Relaxed structures from a DFT study of an O vacancy near the interface of orthorhombic Hf0.5Zr0.5O2(100) on amorphous SiO2

They can include metastable forms and reference structures, such as a clean host or a free molecule. Learned potentials proposed many of the starting structures, and made any amorphous part.

A periodic cell (Hf25O173Si37Zr25, charge +2), relaxed in HSE06:
260
Lattice="11.3069 0 0 0.0483 11.343 0 0 0 25.8547" pbc="T T T"
O 9.722 7.955 0.023
O 6.782 1.012 0.145
O 11.19 10.218 0.103
O 2.903 5.978 0.159
O 4.988 7.613 0.226
O 7.3 8.838 0.217
O 9.365 1.889 0.332
O 0.402 6.783 0.283
O 4.949 4.148 0.371
O 2.444 10.896 0.369
Zr 2.399 1.803 1.001
Zr 9.143 4.135 0.982
Hf 1.131 4.989 1.018
Hf 3.578 9.306 1.095
Zr 4.66 5.824 1.328
Zr 11.303 8.548 1.252
Zr 6.852 10.645 1.325
Hf 5.899 2.784 1.365
Hf 8.23 7.385 1.394
Hf 10.475 0.573 1.494
O 4.243 1.625 1.781
O 8.801 10.755 1.772
O 10.926 3.734 1.867
O 6.604 6.204 1.873
O 1.885 8.451 1.875
O 7.678 3.318 2.407
O 5.293 10.077 2.4
O 0.94 1.074 2.477
O 2.012 3.378 2.458
O 3.148 5.564 2.625
O 8.892 5.603 2.582
O 9.877 7.924 2.574
O 6.471 1.008 2.733
O 4.166 7.885 2.659
O 11.031 10.21 2.722
O 0.685 6.189 2.904
O 7.466 8.74 2.906
O 5.277 4.075 2.962
O 3.015 10.745 3.011
O 9.799 1.638 3.117
Zr 4.595 0.507 3.632
Zr 0.249 2.846 3.649
Zr 2.43 7.326 3.631
Zr 7.063 5.118 3.66
Zr 9.264 9.69 3.752
Hf 7.946 1.81 4.027
Hf 3.422 4.076 4.023
Hf 10.299 6.302 4.036
Hf 5.653 8.588 3.971
Hf 1.267 10.871 4.008
O 3.52 1.997 4.46
O 10.356 4.255 4.527
O 5.845 6.538 4.464
O 1.271 8.794 4.502
O 8.111 11.113 4.53
O 0.516 1.279 5.037
O 7.3 3.56 5.041
O 5.072 10.343 5.021
O 2.761 5.816 5.105
O 9.576 8.091 5.059
O 1.686 3.551 5.231
O 8.476 5.826 5.216
O 6.197 1.295 5.331
O 3.959 8.078 5.263
O 10.726 10.373 5.283
O 6.991 8.833 5.638
O 9.179 2.036 5.745
O 4.699 4.273 5.691
O 0.204 6.543 5.7
O 2.498 11.101 5.705
Zr 2.309 1.805 6.296
Zr 9.105 4.084 6.308
Zr 4.575 6.343 6.288
Zr 0.08 8.633 6.285
Zr 6.856 10.895 6.292
Hf 10.364 0.64 6.62
Hf 8.12 7.435 6.597
Hf 3.654 9.684 6.62
Hf 5.853 2.885 6.663
Hf 1.361 5.143 6.66
O 6.422 6.261 7.105
O 1.924 8.585 7.132
O 4.133 1.766 7.183
O 10.943 4.005 7.168
O 8.676 10.857 7.174
O 0.829 1.145 7.598
O 9.892 7.97 7.636
O 5.406 10.248 7.643
O 7.619 3.451 7.707
O 3.142 5.677 7.681
O 8.766 5.706 7.835
O 11.033 10.231 7.831
O 1.983 3.411 7.929
O 4.267 7.997 7.872
O 6.516 1.178 7.975
O 0.757 6.299 8.325
O 7.516 8.595 8.307
O 9.771 1.783 8.406
O 5.239 3.989 8.401
O 3.07 10.844 8.363
Zr 0.176 2.904 8.949
Zr 6.932 5.239 8.908
Zr 2.501 7.45 8.881
Zr 9.218 9.758 8.885
Zr 4.741 0.655 8.96
Hf 1.222 10.844 9.148
Hf 10.207 6.438 9.173
Hf 7.931 1.945 9.343
Hf 3.42 4.059 9.344
Hf 5.705 8.726 9.288
O 5.704 6.635 9.684
O 1.227 8.795 9.657
O 10.316 4.383 9.814
O 3.536 1.992 9.985
O 8.305 11.305 9.964
O 0.625 1.235 10.109
O 2.733 5.853 10.249
O 9.601 8.179 10.222
O 5.183 10.493 10.231
O 7.3 3.729 10.395
O 8.411 5.998 10.391
O 10.715 10.401 10.356
O 6.198 1.476 10.628
O 1.599 3.571 10.608
O 3.892 8.229 10.563
O 7.031 8.989 10.932
O 4.659 4.336 11.034
O 11.32 6.588 10.993
O 9.169 2.247 11.12
O 2.279 10.876 11.124
Zr 4.458 6.433 11.445
Zr 0.122 8.692 11.427
Zr 2.172 1.583 11.501
Zr 9.041 4.306 11.477
Hf 9.993 0.453 11.65
Zr 6.741 10.991 11.679
Hf 1.229 5.302 11.844
Hf 8.233 7.588 11.824
Hf 5.903 3.073 12.084
O 6.383 6.418 12.155
O 1.791 8.284 12.323
Hf 3.329 9.523 12.334
O 10.857 4.037 12.507
O 0.272 1.532 12.615
O 8.46 11.167 12.58
O 2.987 5.885 12.825
O 9.894 8.223 12.872
O 10.97 10.377 12.925
O 3.456 1.069 12.964
O 8.78 5.842 12.977
O 6.069 1.307 13.14
O 5.138 10.438 13.069
O 1.895 3.362 13.232
O 7.451 3.842 13.193
O 4.614 7.777 13.196
Si 0.29 2.928 13.398
O 7.29 8.33 13.519
O 4.554 3.507 13.562
Si 6.109 7.282 13.567
Si 4.768 0.549 13.763
O 0.783 5.908 13.765
Si 10.321 9.337 13.986
Si 7.802 5.181 14.107
O 2.687 9.919 14.215
Si 3.171 3.619 14.33
Si 2.251 6.21 14.314
O 6.505 6.067 14.613
O 11.089 2.762 14.878
O 0.26 8.825 14.866
O 9.164 9.64 15.084
O 2.899 4.978 15.153
O 2.47 7.512 15.23
Si 1.836 9.009 15.218
O 4.702 0.687 15.397
O 2.861 2.461 15.42
O 8.687 4.949 15.444
O 0.325 0.369 16.015
Si 11.114 1.878 16.214
Si 4.046 1.865 16.312
O 9.484 7.348 16.397
Si 9.182 8.931 16.537
O 5.112 3.072 16.602
O 9.566 1.74 16.665
Si 9.376 5.762 16.658
O 1.705 9.631 16.756
O 10.79 5.08 17.047
Si 0.431 10.548 17.154
O 0.62 2.738 17.325
O 7.734 9.075 17.331
O 10.352 9.697 17.381
O 7.518 3.018 17.599
O 3.446 1.484 17.782
Si 6.002 3.409 17.894
Si 8.843 2.239 17.997
O 8.542 5.533 18.014
Si 11.187 3.935 18.121
O 6.008 4.978 18.351
O 0.493 0.079 18.547
O 8.369 0.948 18.845
O 9.881 3.199 18.812
Si 7.077 8.801 18.776
Si 7.319 5.715 18.996
O 5.47 2.426 19.091
O 5.444 8.886 19.095
O 0.835 4.577 19.239
Si 4.018 1.734 19.274
O 7.299 7.299 19.284
O 1.788 7.05 19.829
O 7.703 9.893 19.803
O 4.058 0.229 19.875
O 0.721 9.433 20.023
Si 0.219 10.955 20.046
Si 8.481 11.261 20.044
O 7.547 5.03 20.45
Si 1.404 5.545 20.367
O 3.267 2.566 20.456
O 9.983 10.992 20.493
Si 4.931 8.684 20.605
Si 1.662 8.377 20.709
O 3.229 9.161 20.727
O 2.801 5.036 20.953
O 0.934 0.472 21.168
Si 3.91 10.772 21.22
O 7.726 0.71 21.327
O 5.208 4.097 21.289
O 5.187 7.34 21.389
Si 3.639 3.788 21.486
O 5.285 9.99 21.526
O 0.329 5.701 21.566
Si 6.656 4.6 21.705
O 1.093 8.098 22.178
O 7.444 3.266 22.292
O 3.148 0.161 22.402
Si 7.809 1.776 22.443
Si 1.586 0.63 22.636
O 6.546 5.723 22.846
Si 0.507 6.697 22.844
Si 5.497 6.956 22.973
O 3.424 3.59 23.071
O 1.42 2.128 23.169
O 4.133 6.588 23.684
O 10.444 6.749 23.674
O 6.167 8.211 23.738
O 1.087 10.913 23.713
O 1.686 6.246 23.811
O 8.257 1.313 23.854
Si 2.531 2.818 24.198
Si 2.872 6.932 24.699
O 3.302 1.664 24.979
O 2.745 8.469 25.136
Si 10.235 6.427 25.285
Si 5.897 8.666 25.27
Si 1.108 11.065 25.319
Si 7.987 1.876 25.388
O 1.9 3.551 25.534
O 7.486 3.377 25.6
O 10.721 4.796 25.552
O 5.23 10.086 25.648
O 0.58 1.196 25.813
O 8.671 5.881 25.814

A periodic cell (Hf25O173Si37Zr25, charge +1, net moment 1 μB), relaxed in HSE06:
260
Lattice="11.3069 0 0 0.0483 11.343 0 0 0 25.8547" pbc="T T T"
O 9.697 7.982 0.035
O 11.243 10.235 0.027
O 6.721 1.054 0.2
O 9.319 1.837 0.21
O 2.889 5.998 0.157
O 4.961 7.643 0.245
O 0.366 6.79 0.314
O 7.282 8.839 0.261
O 4.917 4.145 0.404
O 2.489 10.929 0.39
Zr 2.408 1.838 0.984
Zr 9.119 4.129 0.956
Hf 1.104 4.991 0.99
Hf 3.571 9.288 1.08
Zr 11.302 8.591 1.215
Zr 4.648 5.841 1.32
Zr 6.84 10.668 1.314
Hf 10.466 0.596 1.433
Hf 5.895 2.787 1.387
Hf 8.232 7.393 1.418
O 8.801 10.749 1.746
O 4.233 1.629 1.806
O 10.909 3.698 1.834
O 6.593 6.21 1.884
O 1.871 8.454 1.886
O 7.683 3.32 2.421
O 5.303 10.076 2.405
O 0.931 1.087 2.453
O 2.006 3.399 2.456
O 3.176 5.575 2.647
O 8.891 5.605 2.586
O 9.906 7.93 2.574
O 4.157 7.899 2.67
O 11.033 10.233 2.684
O 6.467 1.011 2.76
O 0.697 6.149 2.925
O 7.483 8.721 2.947
O 5.286 4.064 2.999
O 3.015 10.742 3.034
O 9.787 1.629 3.082
Zr 4.587 0.505 3.635
Zr 0.246 2.845 3.626
Zr 2.423 7.325 3.631
Zr 7.061 5.118 3.663
Zr 9.275 9.697 3.735
Hf 7.949 1.809 4.027
Hf 3.423 4.08 4.031
Hf 10.304 6.301 4.03
Hf 5.653 8.588 3.975
Hf 1.258 10.88 3.99
O 3.518 1.998 4.473
O 10.349 4.247 4.52
O 5.844 6.538 4.479
O 1.258 8.796 4.501
O 8.116 11.107 4.533
O 0.514 1.282 5.022
O 5.074 10.342 5.029
O 7.303 3.559 5.053
O 2.76 5.817 5.118
O 9.575 8.097 5.06
O 1.684 3.551 5.237
O 8.481 5.825 5.223
O 6.205 1.293 5.349
O 3.956 8.079 5.27
O 10.727 10.377 5.273
O 9.187 2.033 5.743
O 4.695 4.27 5.71
O 0.2 6.539 5.709
O 6.979 8.827 5.661
O 2.489 11.098 5.709
Zr 2.31 1.802 6.292
Zr 9.109 4.082 6.306
Zr 4.577 6.345 6.293
Zr 0.079 8.632 6.279
Zr 6.859 10.888 6.296
Hf 10.366 0.636 6.616
Hf 8.123 7.431 6.599
Hf 3.652 9.683 6.62
Hf 5.856 2.882 6.67
Hf 1.364 5.138 6.665
O 6.426 6.252 7.115
O 1.924 8.578 7.136
O 4.133 1.761 7.194
O 10.944 3.998 7.173
O 8.68 10.852 7.181
O 0.826 1.141 7.59
O 9.896 7.964 7.642
O 7.625 3.444 7.715
O 3.145 5.672 7.69
O 5.407 10.245 7.65
O 8.772 5.7 7.845
O 11.035 10.225 7.828
O 1.986 3.406 7.943
O 4.27 7.992 7.874
O 6.52 1.171 7.988
O 0.759 6.287 8.336
O 7.522 8.589 8.318
O 9.774 1.775 8.414
O 5.245 3.977 8.419
O 3.072 10.838 8.368
Zr 6.939 5.231 8.917
Zr 2.504 7.44 8.886
Zr 9.226 9.747 8.888
Zr 4.745 0.649 8.966
Zr 0.179 2.893 8.954
Hf 1.225 10.83 9.149
Hf 10.212 6.428 9.183
Hf 5.708 8.716 9.293
Hf 7.935 1.938 9.354
Hf 3.426 4.046 9.358
O 5.708 6.625 9.688
O 1.222 8.78 9.658
O 10.322 4.369 9.829
O 3.546 1.98 10.004
O 8.314 11.294 9.977
O 0.649 1.226 10.099
O 9.607 8.169 10.231
O 5.182 10.483 10.239
O 2.736 5.84 10.257
O 7.308 3.72 10.409
O 8.419 5.986 10.404
O 10.722 10.39 10.362
O 6.205 1.467 10.637
O 1.611 3.554 10.633
O 3.897 8.217 10.557
O 7.033 8.976 10.94
O 11.323 6.57 11.009
O 9.169 2.23 11.137
O 4.668 4.324 11.05
O 2.275 10.856 11.124
Zr 0.129 8.68 11.442
Zr 2.178 1.558 11.515
Zr 9.046 4.293 11.493
Zr 4.458 6.422 11.45
Hf 9.981 0.426 11.661
Zr 6.741 10.978 11.685
Hf 8.237 7.576 11.836
Hf 1.232 5.28 11.856
Hf 5.905 3.06 12.106
O 6.386 6.409 12.155
O 1.809 8.26 12.306
Hf 3.341 9.513 12.336
O 10.863 4.007 12.522
O 0.269 1.499 12.598
O 8.455 11.144 12.596
O 3.002 5.84 12.835
O 9.897 8.202 12.884
O 10.967 10.35 12.939
O 3.453 1.001 12.982
O 8.78 5.824 12.993
O 6.073 1.284 13.14
O 5.162 10.409 13.081
O 7.447 3.833 13.224
O 4.616 7.764 13.187
O 1.891 3.289 13.277
Si 0.279 2.881 13.409
O 7.293 8.313 13.529
O 4.528 3.432 13.573
Si 6.108 7.269 13.569
Si 4.783 0.518 13.78
O 0.798 5.864 13.777
Si 10.336 9.303 14.013
Si 7.803 5.178 14.136
O 2.709 9.87 14.212
Si 2.271 6.143 14.327
Si 3.163 3.529 14.38
O 6.486 6.05 14.612
O 0.295 8.763 14.844
O 11.044 2.675 14.868
O 9.2 9.619 15.124
O 2.894 4.906 15.173
O 2.51 7.454 15.219
Si 1.865 8.946 15.211
O 4.754 0.665 15.412
O 2.872 2.377 15.49
O 8.668 4.991 15.49
O 0.378 0.295 16.004
Si 11.089 1.773 16.2
Si 4.112 1.832 16.356
O 9.523 7.357 16.435
O 5.095 3.128 16.526
O 9.542 1.571 16.623
Si 9.212 8.942 16.603
Si 9.416 5.772 16.701
O 1.761 9.552 16.741
O 10.812 5.013 17.01
Si 0.52 10.497 17.172
O 0.569 2.651 17.309
O 7.518 3.016 17.372
O 7.777 9.113 17.399
O 10.417 9.693 17.408
Si 6.064 3.574 17.729
O 3.688 1.415 17.885
Si 8.755 2.155 17.891
Si 11.104 3.837 18.094
O 6.134 5.152 18.098
O 8.674 5.573 18.115
O 0.713 0.016 18.536
O 9.773 3.112 18.713
O 8.207 0.918 18.767
Si 7.123 8.874 18.878
Si 7.36 5.78 18.98
O 5.554 2.806 19.058
O 5.524 9.092 19.223
Si 4.251 1.914 19.328
O 0.66 4.391 19.312
O 7.294 7.342 19.299
O 1.341 6.939 19.704
O 7.942 9.859 19.871
Si 0.351 10.969 20.046
Si 8.565 11.324 20.025
O 4.794 0.609 20.138
O 0.592 9.394 20.087
O 3.295 2.666 20.406
O 7.458 5.006 20.4
Si 1.128 5.479 20.372
O 10.119 11.3 20.377
O 3.131 8.774 20.465
Si 1.587 8.262 20.602
Si 4.739 8.781 20.622
O 2.551 5.082 20.981
O 1.186 0.403 21.146
O 5.005 4.459 21.152
O 7.762 0.678 21.291
Si 3.529 3.925 21.446
O 5.233 7.455 21.385
Si 6.51 4.628 21.639
O 0.129 5.602 21.641
Si 4.706 0.145 21.656
O 5.141 9.959 21.711
O 1.091 7.975 22.116
O 6.999 3.159 22.175
Si 7.199 1.618 22.404
O 3.422 0.548 22.459
Si 1.789 0.68 22.605
O 6.505 5.727 22.82
Si 0.455 6.655 22.841
Si 5.487 6.997 22.927
O 3.422 3.656 23.043
O 1.443 2.151 23.16
O 4.109 6.657 23.664
O 10.413 6.794 23.706
O 1.353 10.925 23.687
O 7.913 1.341 23.791
O 1.633 6.219 23.839
O 6.201 8.188 23.772
Si 2.538 2.872 24.174
Si 2.838 6.939 24.674
O 3.336 1.752 24.992
O 2.696 8.47 25.158
Si 7.897 1.886 25.32
Si 10.207 6.449 25.294
Si 5.9 8.664 25.276
Si 1.188 11.083 25.281
O 1.878 3.586 25.514
O 10.694 4.81 25.548
O 7.45 3.396 25.635
O 5.235 10.094 25.635
O 0.615 1.204 25.778
O 8.653 5.897 25.831

A periodic cell (Hf25O173Si37Zr25), relaxed in HSE06:
260
Lattice="11.3069 0 0 0.0483 11.343 0 0 0 25.8547" pbc="T T T"
O 9.682 7.988 0.029
O 11.237 10.248 0.006
O 6.69 1.071 0.227
O 9.277 1.815 0.164
O 2.871 5.997 0.158
O 0.339 6.781 0.324
O 4.942 7.648 0.254
O 7.266 8.837 0.283
O 4.901 4.142 0.416
O 2.478 10.93 0.395
Zr 9.098 4.11 0.919
Hf 1.084 4.969 0.945
Zr 2.409 1.84 0.973
Hf 3.559 9.283 1.063
Zr 11.295 8.604 1.191
Zr 4.639 5.842 1.31
Zr 6.826 10.681 1.296
Hf 10.447 0.608 1.4
Hf 5.896 2.782 1.382
Hf 8.232 7.39 1.419
O 8.79 10.744 1.738
O 4.226 1.633 1.824
O 10.893 3.675 1.804
O 6.584 6.209 1.88
O 1.855 8.454 1.887
O 0.916 1.092 2.445
O 7.683 3.324 2.418
O 1.997 3.411 2.446
O 5.307 10.083 2.409
O 8.888 5.604 2.579
O 9.914 7.931 2.567
O 3.196 5.583 2.663
O 4.144 7.914 2.672
O 11.025 10.239 2.667
O 6.463 1.016 2.77
O 0.699 6.131 2.93
O 5.289 4.055 3.013
O 7.488 8.698 2.967
O 3.008 10.748 3.04
O 9.774 1.626 3.07
Zr 4.581 0.509 3.631
Zr 0.24 2.846 3.604
Zr 2.411 7.323 3.62
Zr 7.057 5.117 3.652
Zr 9.27 9.7 3.719
Hf 7.945 1.811 4.02
Hf 3.421 4.082 4.028
Hf 10.303 6.3 4.014
Hf 5.647 8.59 3.97
Hf 1.246 10.886 3.976
O 3.511 2 4.478
O 10.34 4.242 4.51
O 5.838 6.539 4.479
O 1.249 8.798 4.498
O 8.112 11.106 4.532
O 0.508 1.289 5.015
O 5.068 10.344 5.032
O 7.3 3.561 5.053
O 2.755 5.821 5.122
O 9.572 8.1 5.055
O 1.678 3.554 5.233
O 8.478 5.827 5.22
O 3.952 8.082 5.27
O 10.721 10.382 5.266
O 6.201 1.294 5.354
O 9.182 2.034 5.742
O 4.688 4.272 5.714
O 0.191 6.538 5.707
O 6.969 8.828 5.668
O 2.477 11.1 5.709
Zr 2.305 1.805 6.283
Zr 9.107 4.085 6.296
Zr 4.575 6.349 6.287
Zr 0.074 8.634 6.267
Zr 6.857 10.888 6.291
Hf 10.363 0.638 6.608
Hf 8.122 7.433 6.591
Hf 3.647 9.687 6.612
Hf 5.855 2.885 6.666
Hf 1.362 5.141 6.658
O 6.425 6.253 7.113
O 1.919 8.579 7.132
O 4.128 1.764 7.194
O 10.941 3.999 7.169
O 8.677 10.856 7.18
O 0.82 1.146 7.586
O 9.893 7.968 7.639
O 7.625 3.448 7.713
O 3.144 5.674 7.691
O 5.402 10.25 7.65
O 8.771 5.703 7.843
O 11.032 10.229 7.824
O 1.982 3.409 7.941
O 4.267 7.997 7.87
O 6.517 1.176 7.99
O 0.757 6.288 8.335
O 7.522 8.592 8.317
O 9.772 1.778 8.415
O 5.245 3.979 8.419
O 3.067 10.84 8.367
Zr 0.176 2.896 8.948
Zr 6.94 5.233 8.912
Zr 2.5 7.446 8.88
Zr 9.224 9.751 8.884
Zr 4.741 0.653 8.961
Hf 1.22 10.835 9.145
Hf 10.21 6.433 9.18
Hf 5.705 8.722 9.287
Hf 7.933 1.942 9.352
Hf 3.424 4.051 9.352
O 5.708 6.629 9.682
O 1.216 8.785 9.655
O 10.321 4.372 9.829
O 3.544 1.985 10
O 8.311 11.297 9.975
O 0.649 1.232 10.096
O 9.607 8.174 10.23
O 5.176 10.486 10.239
O 2.734 5.844 10.253
O 7.31 3.724 10.408
O 8.42 5.989 10.403
O 10.72 10.396 10.363
O 3.896 8.22 10.547
O 6.203 1.472 10.635
O 1.612 3.559 10.631
O 7.031 8.98 10.936
O 4.668 4.329 11.046
O 11.32 6.573 11.01
O 9.167 2.233 11.14
O 2.272 10.862 11.119
Zr 4.457 6.426 11.443
Zr 0.127 8.684 11.445
Zr 2.179 1.564 11.514
Zr 9.046 4.297 11.496
Hf 9.98 0.429 11.666
Zr 6.738 10.984 11.682
Hf 8.236 7.58 11.834
Hf 1.233 5.284 11.853
Hf 5.905 3.065 12.107
O 6.385 6.415 12.147
O 1.813 8.264 12.292
Hf 3.345 9.52 12.325
O 10.867 4.008 12.522
O 0.272 1.503 12.595
O 8.452 11.148 12.594
O 3.005 5.842 12.829
O 9.894 8.205 12.884
O 10.959 10.351 12.945
O 3.459 1.006 12.975
O 8.776 5.828 12.995
O 6.074 1.288 13.136
O 5.163 10.415 13.079
O 7.446 3.839 13.224
O 4.615 7.772 13.174
O 1.898 3.287 13.278
Si 0.286 2.884 13.412
O 7.29 8.319 13.523
O 4.532 3.437 13.57
Si 6.106 7.275 13.562
Si 4.785 0.524 13.783
O 0.804 5.866 13.772
Si 10.335 9.299 14.024
Si 7.799 5.184 14.143
O 2.71 9.874 14.193
Si 2.278 6.144 14.322
Si 3.17 3.524 14.389
O 6.475 6.056 14.602
O 0.307 8.751 14.827
O 11.06 2.678 14.871
O 9.207 9.607 15.141
O 2.899 4.907 15.168
O 2.525 7.458 15.203
Si 1.873 8.948 15.2
O 4.758 0.668 15.41
O 2.888 2.377 15.498
O 8.652 5.003 15.499
O 0.392 0.303 16.006
Si 11.101 1.78 16.21
Si 4.124 1.829 16.38
O 5.11 3.122 16.544
O 9.526 7.355 16.454
O 9.553 1.588 16.618
Si 9.226 8.944 16.635
Si 9.401 5.771 16.724
O 1.782 9.557 16.722
O 10.798 5.005 17.004
Si 0.549 10.505 17.177
O 0.582 2.664 17.312
O 7.526 2.996 17.399
O 7.809 9.123 17.446
O 10.456 9.689 17.403
Si 6.072 3.55 17.77
O 3.698 1.396 17.892
Si 8.767 2.134 17.911
Si 11.103 3.841 18.101
O 6.14 5.131 18.13
O 8.667 5.564 18.136
O 0.768 0.017 18.531
O 9.787 3.102 18.722
O 8.26 0.87 18.756
Si 7.165 8.89 18.942
Si 7.358 5.771 19.023
O 5.559 2.761 19.077
O 0.655 4.429 19.303
O 7.316 7.339 19.322
O 5.575 9.129 19.274
Si 4.262 1.849 19.364
O 1.423 6.946 19.727
O 8.014 9.858 19.922
Si 0.412 10.965 20.048
Si 8.567 0.003 20.079
O 0.639 9.384 20.066
O 4.754 0.558 20.174
O 3.299 2.663 20.401
O 7.456 4.986 20.432
Si 1.128 5.495 20.383
O 10.189 11.299 20.364
O 3.176 8.816 20.51
Si 1.649 8.281 20.618
Si 4.789 8.871 20.693
O 1.269 0.377 21.139
O 4.976 4.52 21.107
O 2.496 5.037 21.054
O 7.889 0.763 21.305
Si 3.539 3.911 21.442
O 5.253 7.495 21.408
O 0.091 5.659 21.619
Si 6.482 4.563 21.652
Si 4.92 0.267 21.778
O 5.212 10.011 21.773
O 1.118 7.996 22.128
O 6.878 3.091 22.172
Si 6.929 1.483 22.365
O 3.51 0.557 22.498
Si 1.901 0.655 22.588
O 6.474 5.685 22.828
Si 0.448 6.685 22.831
Si 5.491 6.977 22.922
O 3.479 3.646 23.051
O 1.5 2.121 23.155
O 4.099 6.67 23.669
O 10.409 6.823 23.705
O 1.4 10.92 23.68
O 7.756 1.318 23.767
O 1.61 6.221 23.843
O 6.227 8.138 23.802
Si 2.579 2.858 24.159
Si 2.826 6.935 24.666
O 3.37 1.765 25.027
O 2.67 8.462 25.17
Si 7.846 1.874 25.255
Si 10.192 6.454 25.282
Si 5.897 8.653 25.276
Si 1.192 11.091 25.258
O 1.881 3.58 25.49
O 10.677 4.805 25.519
O 7.428 3.391 25.638
O 5.228 10.085 25.632
O 0.615 1.209 25.768
O 8.644 5.898 25.827
